Relaxed structures: Fm-3m CaS(100) on P63/mmc InSe(0001)

5 cells of CaS(100) on 6 of InSe(0001), with [011] along [11-20]; the film is strained by +4.1% and +0.2% in the plane and −0.6% along its normal. The learned potential PET-MAD placed the film on the substrate, for up to three pairs of terminations. DFT then relaxed up to 6 Å on each side of the interface, with the rest of the substrate held and the rest of the film rigid, and the same atoms of each slab alone.

The strained slab of Fm-3m CaS(100) alone (35 Ca and 35 S atoms), relaxed in r2SCAN+rVV10:
70
Lattice="4.0256 0 0 0 20.9178 0 0 0 30.24" pbc="T T F"
S 3.123 2.53 6.639
S 3.122 6.714 6.64
S 3.121 10.897 6.64
S 3.123 15.08 6.639
S 3.123 19.264 6.64
Ca 1.112 0.436 6.725
Ca 1.111 4.62 6.725
Ca 1.107 8.803 6.724
Ca 1.112 12.986 6.725
Ca 1.109 17.171 6.725
S 1.108 0.44 9.49
Ca 3.122 2.53 9.458
S 1.108 4.623 9.49
Ca 3.122 6.714 9.457
S 1.107 8.807 9.49
Ca 3.118 10.897 9.457
S 1.107 12.991 9.49
Ca 3.122 15.081 9.457
S 1.108 17.174 9.49
Ca 3.123 19.264 9.458
Ca 1.108 0.44 12.295
S 3.121 2.532 12.295
Ca 1.108 4.624 12.295
S 3.121 6.716 12.295
Ca 1.108 8.807 12.295
S 3.121 10.899 12.295
Ca 1.108 12.991 12.295
S 3.121 15.083 12.295
Ca 1.108 17.175 12.295
S 3.121 19.266 12.295
S 1.108 0.44 15.121
Ca 3.121 2.532 15.121
S 1.108 4.624 15.121
Ca 3.121 6.716 15.121
S 1.108 8.807 15.121
Ca 3.121 10.899 15.121
S 1.108 12.991 15.121
Ca 3.121 15.083 15.121
S 1.108 17.175 15.121
Ca 3.121 19.266 15.121
Ca 1.108 0.44 17.946
S 3.121 2.532 17.946
Ca 1.108 4.624 17.946
S 3.121 6.716 17.946
Ca 1.108 8.807 17.946
S 3.121 10.899 17.946
Ca 1.108 12.991 17.946
S 3.121 15.083 17.946
Ca 1.108 17.175 17.946
S 3.121 19.266 17.946
S 1.108 0.44 20.749
S 1.108 4.623 20.749
S 1.108 8.807 20.749
S 1.108 12.99 20.749
S 1.108 17.174 20.749
Ca 3.125 2.532 20.784
Ca 3.125 6.716 20.784
Ca 3.125 10.899 20.784
Ca 3.125 15.083 20.784
Ca 3.125 19.266 20.784
Ca 1.112 0.438 23.517
Ca 1.112 4.621 23.517
Ca 1.112 8.805 23.517
Ca 1.112 12.988 23.517
Ca 1.112 17.172 23.517
S 3.124 2.53 23.601
S 3.124 6.714 23.601
S 3.124 10.898 23.601
S 3.124 15.081 23.601
S 3.124 19.265 23.601
